Relaxed structures: amorphous Sb40Ge27S33

A learned potential made each cell by melting and quenching, and DFT then relaxed it at 0 K.

A cell of the glass, with its volume free (27 Ge, 33 S and 40 Sb atoms), relaxed in r2SCAN+rVV10:
100
Lattice="13.9898 0 0 0 13.9898 0 0 0 13.9898" pbc="T T T"
Sb 13.091 4.604 0.039
Sb 10.947 7.808 0.012
Ge 4.675 8.507 0.229
Ge 3.804 12.734 0.54
S 9.991 5.646 0.774
S 3.32 10.462 0.921
Ge 10.156 11.356 0.878
Sb 2.967 6.396 0.965
S 6.444 5.434 1.101
S 0.93 3.485 1.195
S 1.894 13.728 1.158
Ge 6.947 9.173 1.261
Ge 12.616 11.285 1.413
Ge 6.076 2.921 1.551
Sb 5.934 13.636 1.89
Sb 13.937 9.015 1.977
S 12.513 0.707 2.078
S 4.016 3.39 2.466
Ge 6.696 11.221 2.623
Ge 13.724 2.484 2.813
S 8.06 8.212 3.026
Ge 2.141 10.279 2.961
Sb 7.961 5.657 3.261
Sb 9.128 12.013 3.29
Sb 1.844 12.957 3.533
S 12.132 3.888 3.596
Sb 12.886 12.85 3.665
S 7.015 2.998 3.751
Sb 4.051 8.423 3.751
Sb 9.122 1.735 4.1
Sb 1.898 5.858 4.097
Sb 12.394 7.979 4.249
S 1.186 1.927 4.413
Sb 4.95 0.454 4.504
Ge 5.563 10.389 4.619
Ge 13.324 5.484 4.709
Sb 3.915 3.905 4.932
Sb 5.695 6.244 4.96
Sb 9.611 9.746 5.042
S 9.725 5.691 5.443
Sb 0.173 9.669 5.815
Sb 7.623 13.938 5.839
Sb 4.184 12.145 6.046
Ge 13.568 1.403 6.056
Ge 9.527 3.534 6.075
Sb 2.469 7.928 6.12
Ge 10.552 13.26 6.173
Ge 7.222 9.788 6.298
S 10.676 11.113 6.872
S 7.509 3.783 7.114
Ge 12.626 5.268 7.067
Sb 0.838 13.04 7.212
S 11.369 3.403 7.417
Sb 6.721 7.409 7.424
Ge 9.415 6.676 7.602
S 0.991 2.482 7.683
Ge 6.992 1.721 7.847
S 11.68 7.21 7.784
Sb 6.273 11.642 8.042
S 10.997 0.172 8.237
S 4.757 1.608 8.206
Sb 3.178 5.635 8.203
Sb 4.331 9.532 8.411
Ge 0.659 4.661 8.456
Sb 0.157 8.957 8.682
Ge 12.753 12.94 8.914
Sb 2.027 11.062 9.169
Ge 1.627 0.835 9.289
S 9.349 5.226 9.414
Ge 4.056 3.402 9.487
S 8.96 8.828 9.579
S 8.116 1.383 9.804
Sb 11.916 10.488 9.799
S 6.004 4.408 10.119
S 13.586 0.375 10.578
Ge 9.342 6.982 10.746
Sb 12.074 2.441 10.826
Sb 2.871 6.795 10.971
Sb 0.251 4.361 11.1
S 9.725 12.264 11.054
Ge 7.001 2.744 11.196
Ge 5.807 13.452 11.347
Sb 7.959 10.497 11.395
Sb 4.604 9.059 11.516
Sb 2.559 2.658 11.701
S 11.351 6.998 11.72
S 7.563 6.917 12.136
Sb 1.771 10.074 12.078
S 12.677 10.265 12.177
S 3.727 12.78 12.318
S 5.523 1.567 12.353
S 8.628 3.403 12.615
Sb 4.154 4.962 12.709
S 11.995 2.458 13.248
Sb 13.918 12.187 13.243
S 7.094 12.457 13.228
Sb 9.383 13.418 13.197
Sb 0.802 7.588 13.515
Ge 8.124 5.338 13.587
Ge 8.891 9.507 13.746

A cell of the glass, with its volume free (27 Ge, 33 S and 40 Sb atoms), relaxed in r2SCAN+rVV10:
100
Lattice="13.9172 0 0 0 13.9172 0 0 0 13.9172" pbc="T T T"
S 0.751 3.711 0.115
Ge 0.064 0.303 0.342
Ge 9.561 4.844 0.493
Ge 12.804 2.503 0.678
Sb 9.418 0.257 0.922
Ge 5.974 1.565 0.875
Sb 3.754 3.107 1.014
Sb 7.757 11.806 1.05
Ge 13.013 12.127 1.078
Ge 8.152 8.073 1.224
S 2.063 0.084 1.318
Sb 2.721 7.141 1.305
Sb 0.644 9.976 1.446
S 10.13 9.106 1.51
Sb 5.114 5.612 1.604
S 12.775 6.397 1.732
Sb 5.306 13.077 1.742
S 7.941 2.062 1.811
S 8.374 6.024 2.077
S 6.399 9.004 2.249
Sb 0.822 5.108 2.317
Sb 11.469 4.116 2.454
S 12.499 12.555 3.27
S 10.621 1.764 3.494
S 0.407 1.913 3.635
Ge 3.064 8.35 3.678
Sb 3.387 11.052 3.676
Sb 8.929 11.694 3.652
Ge 12.471 0.768 4.137
Sb 12.677 9.127 4.096
Sb 7.48 9.379 4.53
Sb 4.03 3.939 4.615
S 6.444 4.089 4.617
Sb 6.889 13.482 4.566
S 3.905 1.441 4.66
S 4.536 7.207 4.953
Ge 0.993 8.068 4.978
Sb 10.902 7.094 5.064
Ge 1.76 0.811 5.207
S 0.872 5.826 5.313
Sb 5.443 11.137 5.742
Sb 12.388 11.526 6.019
Sb 1.433 11.755 6.01
Sb 8.99 0.973 6.145
S 12.459 0.338 6.304
Ge 7.426 3.194 6.446
S 12.465 3.61 6.501
Ge 12.821 5.823 6.458
S 9.384 10.622 6.685
S 8.93 4.84 6.805
Ge 4.34 8.492 6.887
Ge 10.244 8.611 7.176
Sb 1.692 9.121 7.264
Sb 3.458 4.109 7.45
Sb 1.195 2.16 7.51
Ge 10.51 3.533 7.804
Sb 5.505 0.23 8.02
S 8.343 7.819 8.166
Ge 7.573 10.034 8.344
S 8.4 0.156 8.407
Ge 3.777 6.61 8.511
S 12.73 11.076 8.499
S 2.959 0.747 8.712
Sb 5.803 3.042 8.663
Sb 1.341 12.72 8.836
Sb 13.4 6.864 8.933
Ge 11.869 9.081 9.037
Sb 3.53 10.914 9.333
S 11.771 0.745 9.547
Ge 9.66 1.781 9.683
Sb 11.459 4.997 9.91
Sb 6.09 6.475 9.9
S 9.056 10.831 10.139
Ge 2.085 7.176 10.271
S 5.763 8.889 10.346
S 0.483 3.232 10.586
Sb 5.252 12.904 10.6
Sb 9.303 6.615 10.831
Ge 10.288 9.104 11.008
Ge 12.929 1.67 11.184
Ge 2.299 9.551 11.345
S 0.125 10.113 11.498
Ge 7.442 11.659 11.636
S 0.291 0.026 12.035
Sb 8.811 0.086 12.006
Sb 3.723 3.401 11.987
Ge 13.795 4.94 12.128
S 2.241 5.678 12.053
Sb 6.432 1.605 12.196
Sb 8.085 3.956 12.271
Sb 5.641 5.42 12.607
Ge 6.024 9.733 12.551
S 11.544 2.582 12.702
S 7.604 8.098 12.986
S 10.571 6.397 13.095
Sb 13.495 8.39 13.264
Ge 11.078 9.542 13.389
Sb 3.408 12.992 13.382
S 11.293 11.805 13.552
Sb 3.277 10.09 13.913

A cell of the glass, with its volume free (27 Ge, 33 S and 40 Sb atoms), relaxed in r2SCAN+rVV10:
100
Lattice="14.0069 0 0 0 14.0069 0 0 0 14.0069" pbc="T T T"
Ge 11.309 2.677 0.01
S 7.813 3.727 0.011
Sb 7.124 11.402 0.115
Sb 3.595 8.444 0.217
Sb 6.391 7.478 0.511
Sb 9.951 6.523 0.841
S 0.65 11.623 0.785
S 13.465 3.126 0.946
Sb 8.753 13.861 1.074
S 11.82 9.881 1.182
Ge 0.317 1.071 1.251
Ge 12.867 13.041 1.323
S 5.098 0.619 1.43
Ge 3.458 2.22 1.691
Sb 1.798 6.124 1.669
S 10.699 1.35 1.965
Sb 0.121 9.538 1.987
Sb 3.507 12.335 1.984
Ge 10.576 8.586 2.549
S 3.286 9.52 2.489
S 8.698 9.85 2.587
Ge 5.959 11.357 2.562
Ge 11.134 5.017 2.689
S 1.838 1.327 2.961
Sb 6.331 5.869 2.957
Sb 7.064 3.031 3.085
Sb 3.761 4.51 3.05
Ge 9.781 3.008 3.184
Ge 13.602 5.41 3.274
Ge 5.42 9.092 3.506
S 12.524 12.929 3.558
Ge 13.708 11.136 4.126
S 6.997 12.622 4.163
S 9.955 5.915 4.527
S 13.68 7.362 4.516
Sb 9.137 11.419 4.472
S 1.788 11.783 4.659
S 0.136 3.764 4.782
Sb 11.463 8.216 5.21
S 10.32 2.396 5.296
S 4.502 9.937 5.554
Ge 3.882 4.182 5.73
S 12.463 10.46 5.847
Sb 6.448 3.335 5.946
Sb 3.805 6.902 5.92
Sb 4.225 0.126 6.121
Ge 10.688 4.448 6.078
Sb 6.67 6.358 6.229
Sb 8.352 9.227 6.303
Ge 13.07 4.424 6.638
S 0.418 1.236 6.914
Sb 2.558 11.837 7
Ge 6.059 10.226 7.144
Ge 2.347 2.791 7.2
S 8.272 13.491 7.164
Ge 6.137 12.715 7.315
S 0.272 5.894 7.832
S 9.565 4.958 7.952
S 3.82 1.427 8.198
Ge 0.825 13.385 8.228
S 11 1.432 8.33
Ge 13.005 2.508 8.255
Sb 2.858 7.985 8.433
Sb 9.907 10.45 8.396
Sb 13.932 9.941 8.578
Ge 1.529 4.325 8.991
Ge 6.623 6.708 8.96
Sb 12.477 12.426 8.993
Sb 11.559 8.222 9.082
Ge 9.743 3.068 9.186
Ge 7.943 0.074 9.306
S 7.666 2.292 9.402
S 5.265 4.897 9.39
Sb 5.311 9.007 9.453
S 5.864 13.324 9.543
Ge 3.276 5.806 9.88
Sb 7.983 10.832 10.508
Sb 3.263 11.38 10.61
Sb 1.887 13.955 10.61
Sb 13.999 2.993 10.721
Sb 12.087 5.253 10.718
S 9.206 13.071 10.839
Sb 8.496 6.561 10.954
S 10.307 3.641 11.259
Sb 0.95 9.81 11.327
Sb 13.61 12.396 11.654
Sb 11.694 9.159 11.843
S 3.071 6.212 12.073
S 4.427 2.594 12.15
Sb 8.873 8.996 12.547
S 11.724 0.848 12.648
Sb 6.391 5.256 12.612
Sb 8.149 1.531 12.824
Sb 5.394 0.424 12.912
Ge 1.292 4.918 13.17
Sb 12.409 6.727 13.246
Sb 4.346 11.239 13.374
S 1.653 0.746 13.457
Ge 2.642 2.804 13.466
Ge 10.983 12.843 13.574

A cell of the glass, with its volume free (27 Ge, 33 S and 40 Sb atoms), relaxed in r2SCAN+rVV10:
100
Lattice="13.9959 0 0 0 13.9959 0 0 0 13.9959" pbc="T T T"
Sb 1.514 0.039 0.122
Sb 3.885 3.115 0.141
Ge 5.183 0.792 0.294
S 1.935 9.599 0.418
S 10.514 1.041 0.533
Sb 12.287 7.094 0.541
Sb 13.538 2.84 0.756
S 7.567 3.865 1.132
Ge 8.532 6.056 1.258
Sb 10.126 8.846 1.308
Sb 11.271 4.507 1.561
Sb 12.319 11.041 1.566
Sb 6.162 7.438 1.696
Sb 1.946 5.916 1.865
Sb 8.022 12.475 2.072
Ge 6.491 0.608 2.405
Sb 0.841 10.086 2.608
Ge 4.406 12.26 2.787
Sb 13.738 7.374 2.99
Sb 1.908 13.475 3.029
Ge 7.667 2.708 3.064
Sb 3.105 2.168 3.262
Sb 0.642 3.659 3.269
Ge 13.564 0.815 3.546
S 5.041 5.403 3.604
Ge 12.08 12.763 3.575
S 10.256 8.449 3.717
Sb 10.169 2.296 3.95
Ge 8.04 7.763 3.944
Ge 9.769 13.587 3.868
Sb 4.111 9.806 4.041
S 5.384 13.873 4.245
Ge 6.714 4.322 4.655
S 8.595 5.65 4.687
Sb 6.632 10.877 5.065
Ge 3.688 6.557 5.239
S 12.926 11.535 5.296
S 13.459 0.955 5.846
Ge 3.449 2.952 5.859
S 2.159 4.842 5.941
S 2.518 10.178 5.85
S 7.681 8.799 5.974
Ge 2.518 12.475 5.96
S 9.315 12.915 5.976
Sb 13.818 8.047 6.243
Sb 11.412 9.757 6.396
Ge 9.503 2.71 6.586
Sb 7.735 0.71 6.725
Sb 12.666 5.498 6.806
Sb 5.837 3.704 7.112
S 5.084 6.104 7.126
S 4.368 12.883 7.394
Ge 12.794 13.172 7.405
Sb 10.188 6.744 7.483
Ge 5.677 11.103 7.519
S 2.642 1.634 7.64
Ge 0.418 2.393 7.637
Ge 8.43 4.654 7.797
S 1.036 12.317 7.833
S 11.344 2.382 7.892
Ge 6.685 7.748 8.023
S 4.818 9.148 8.173
S 12.149 10.509 8.658
Sb 0.258 9.26 8.868
S 8.913 9.974 8.896
Sb 2.364 6.268 9.066
Ge 7.97 13.933 9.242
Ge 7.345 11.562 9.317
Ge 1.878 13.919 9.309
S 13.802 0.924 9.41
Sb 13.785 4.912 9.424
Ge 10.4 2.431 9.919
S 8.577 3.714 9.907
Sb 3.856 3.96 10.03
S 10.638 7.033 9.992
Ge 12.958 7.333 10.193
S 9.9 0.264 10.362
Sb 5.758 0.902 10.38
S 5.994 7.304 10.842
Ge 9.511 8.931 10.788
Sb 4.393 12.381 10.837
S 2.141 7.343 11.342
S 6.576 11.162 11.376
S 11.799 3.021 11.552
Sb 2 2.855 11.955
S 10.997 9.978 12.108
Ge 7.695 7.988 12.212
Sb 5.636 4.591 12.268
Sb 4.227 8.345 12.264
Ge 12.81 8.578 12.318
Sb 0.796 10.413 12.374
Sb 7.245 1.236 12.754
S 8.796 6.202 12.938
Sb 9.918 3.139 13.293
Sb 0.656 5.093 13.32
Sb 13.151 12.592 13.29
Sb 9.152 13.206 13.502
Sb 3.961 12.477 13.725
S 4.494 6.315 13.752
S 6.845 9.175 13.908

A cell of the glass, with its volume free (27 Ge, 33 S and 40 Sb atoms), relaxed in r2SCAN+rVV10:
100
Lattice="14.0064 0 0 0 14.0064 0 0 0 14.0064" pbc="T T T"
S 9.183 7.27 0.003
Sb 7.13 10.421 0.002
S 8.303 0.277 0.123
S 4.449 0.599 0.077
Ge 6.454 1.557 0.361
S 12.442 2.86 0.49
Sb 3.257 4.938 0.469
S 12.071 13.389 0.596
S 3.195 11.4 0.718
Sb 3.17 7.573 1.835
Ge 4.283 13.095 1.769
S 1.283 4.237 1.978
Sb 6.006 8.642 2.056
Sb 0.057 6.777 2.268
Sb 9.845 9.598 2.304
Sb 11.393 5.57 2.616
Sb 7.379 6.182 2.582
Sb 6.739 12.418 2.611
Ge 6.766 2.132 2.738
Sb 12.683 9.29 2.674
Sb 0.284 11.682 2.683
S 5.046 3.605 2.901
Sb 9.145 3.281 3.211
Sb 2.341 0.277 3.326
Sb 10.401 0.66 3.594
Ge 9.632 7.312 3.657
Sb 13.06 1.855 3.76
Ge 2.154 4.604 4.046
S 2.043 10.468 3.976
S 3.313 6.531 4.095
S 6.407 0.42 4.173
Ge 3.566 2.522 4.24
Sb 5.502 10.365 4.335
Sb 9.385 11.478 4.454
S 13.012 12.617 4.557
Ge 12.475 4.261 4.714
S 6.516 6.261 4.915
S 0.441 5.217 5.382
Sb 12.234 8.539 5.4
Ge 8.205 7.535 5.702
Ge 7.709 9.961 5.867
Ge 1.921 13.688 5.962
Sb 8.742 3.515 6.076
Ge 1.713 11.195 6.135
Sb 11.659 11.211 6.114
Ge 9.986 1.135 6.202
Sb 5.161 2.276 6.325
Sb 0.16 1.653 6.424
Sb 11.099 4.912 6.897
Sb 0.679 8.866 6.939
S 8.296 13.892 7.225
Sb 4.273 7.962 7.474
Sb 4.021 10.873 7.549
Sb 3.529 4.346 7.559
Sb 3.884 0.161 7.754
Sb 11.987 0.576 7.894
S 10.369 8.478 8.106
Sb 8.596 6.722 8.176
Sb 7.412 11.043 8.373
Ge 11.434 3.007 8.83
Sb 6.065 4.597 8.796
S 13.781 9.548 9.106
Sb 2.353 2.211 9.186
Ge 8.52 0.712 9.326
Sb 6.498 8.362 9.335
Ge 9.919 10.444 9.285
Ge 12.357 11.598 9.314
S 9.199 2.846 9.446
S 13.399 6.099 9.522
Sb 2.673 6.889 9.629
S 1.379 12.811 9.863
Ge 2.902 11.137 10.008
S 6.47 0.587 10.223
Sb 11.858 7.77 10.54
Ge 5.819 2.705 10.615
Sb 13.36 3.854 10.577
Ge 5.147 6.318 10.64
S 9.823 13.421 10.554
S 9.966 5.998 10.73
S 3.685 2.46 11.237
S 4.674 11.911 11.247
Sb 1.842 9.069 11.35
S 13.469 0.947 11.484
S 9.693 9.734 11.488
S 12.678 11.391 11.678
Ge 0.566 12.968 12.12
Ge 7.927 8.33 12.255
Ge 8.482 12.634 12.424
S 1.729 5.739 12.692
Ge 6.71 3.542 12.757
S 5.763 5.672 12.79
S 3.9 8.641 12.769
Ge 10.009 5.508 12.887
S 12.844 8.134 12.899
Sb 11.509 1.118 12.973
Ge 12.278 4.531 13.028
Ge 4.648 10.714 13.119
S 8.888 3.605 13.268
Sb 10.86 11.494 13.441
Ge 13.775 6.317 13.697

A cell of the glass, with its volume free (27 Ge, 33 S and 40 Sb atoms), relaxed in r2SCAN+rVV10:
100
Lattice="14.0408 0 0 0 14.0408 0 0 0 14.0408" pbc="T T T"
S 12.668 1.383 0.047
S 3.299 8.181 0.032
Sb 1.981 0.852 0.168
S 1.065 5.178 0.22
Sb 13.803 9.853 0.414
S 4.636 4.738 0.711
Ge 10.267 11.338 0.674
S 8.272 5.046 0.761
Sb 12.082 7.569 0.765
Ge 6.356 6.244 1.115
S 6.138 1.887 1.495
Ge 1.77 8.579 1.672
Sb 11.481 1.194 2.239
Sb 7.52 9.598 2.239
Sb 5.157 12.285 2.342
Ge 1.049 13.246 2.341
Sb 10.438 9.249 2.382
Sb 3.237 2.061 2.548
Ge 13.412 11.355 2.648
Ge 11.107 12.528 2.714
S 3.002 10.106 2.801
Sb 7.23 0.163 2.905
S 12.174 4.268 3.098
Sb 1.77 6.388 3.247
Ge 5.867 7.611 3.169
Ge 6.793 4.307 3.45
Sb 12.916 6.661 3.409
S 13.62 0.762 3.459
S 8.768 2.994 3.741
Ge 9.613 6.779 3.752
Sb 0.857 2.879 3.975
Sb 3.186 13.627 3.979
Ge 10.28 4.496 4.342
S 13.836 9.81 4.323
S 7.445 6.415 4.538
Ge 8.037 10.372 4.748
Ge 2.03 9.802 4.8
Ge 9.869 12.133 4.97
S 2.292 7.61 5.305
S 6.204 11.527 5.431
Sb 6.095 0.629 5.637
Ge 5.996 3.341 5.607
S 10.556 7.784 5.641
S 3.785 4.147 5.828
Sb 8.954 0.428 6.223
S 13.491 12.572 6.2
S 13.6 5.9 6.442
S 5.29 8.394 6.536
S 10.537 4.17 6.623
Sb 1.282 1.849 6.67
Sb 11.663 10.986 6.653
Sb 12.647 0.735 6.836
Ge 11.428 6.181 6.911
Sb 7.801 8.564 6.864
Sb 2.467 11.467 6.988
S 7.04 4.207 7.402
Ge 6.94 11.056 7.585
Ge 0.169 4.085 7.688
Ge 3.821 4.747 7.976
Ge 4.734 7.077 8.232
Sb 0.994 9.27 8.187
Ge 4.684 11.181 8.555
Sb 8.306 13.155 8.675
S 1.788 5.215 8.765
S 11.15 7.364 8.778
Ge 10.807 12.157 8.927
Sb 5.576 3.152 9.155
Sb 4.964 13.754 9.219
S 2.908 8.217 9.516
Ge 12.652 3.802 9.634
Sb 12.705 13.964 9.628
S 6.399 7.213 9.717
Sb 2.178 0.006 9.977
Sb 10.737 1.948 10.115
S 0.134 10.518 10.068
Ge 11.867 6.019 10.413
Sb 4.13 9.972 10.831
S 8.613 4.354 10.858
Sb 10.993 10.306 10.889
Sb 6.237 5.163 11.118
S 0.078 3.272 11.31
S 13.685 7.02 11.325
Sb 8.146 10.072 11.384
Sb 3.435 2.049 11.634
S 3.008 5.612 11.592
Sb 1.832 11.608 11.629
Sb 5.686 0.279 12.019
Ge 0.814 5.254 11.994
Ge 9.968 5.822 11.957
Sb 9.267 13.67 12.05
Sb 11.814 12.332 12.741
Ge 11.174 2.498 12.784
Sb 8.775 7.95 13.237
S 6.368 7.548 13.251
S 11.234 4.614 13.482
Sb 7.264 3.029 13.65
Sb 7.797 11.769 13.74
Ge 3.109 5.992 13.776
Sb 3.936 12.831 13.779
S 9.328 1.499 13.87
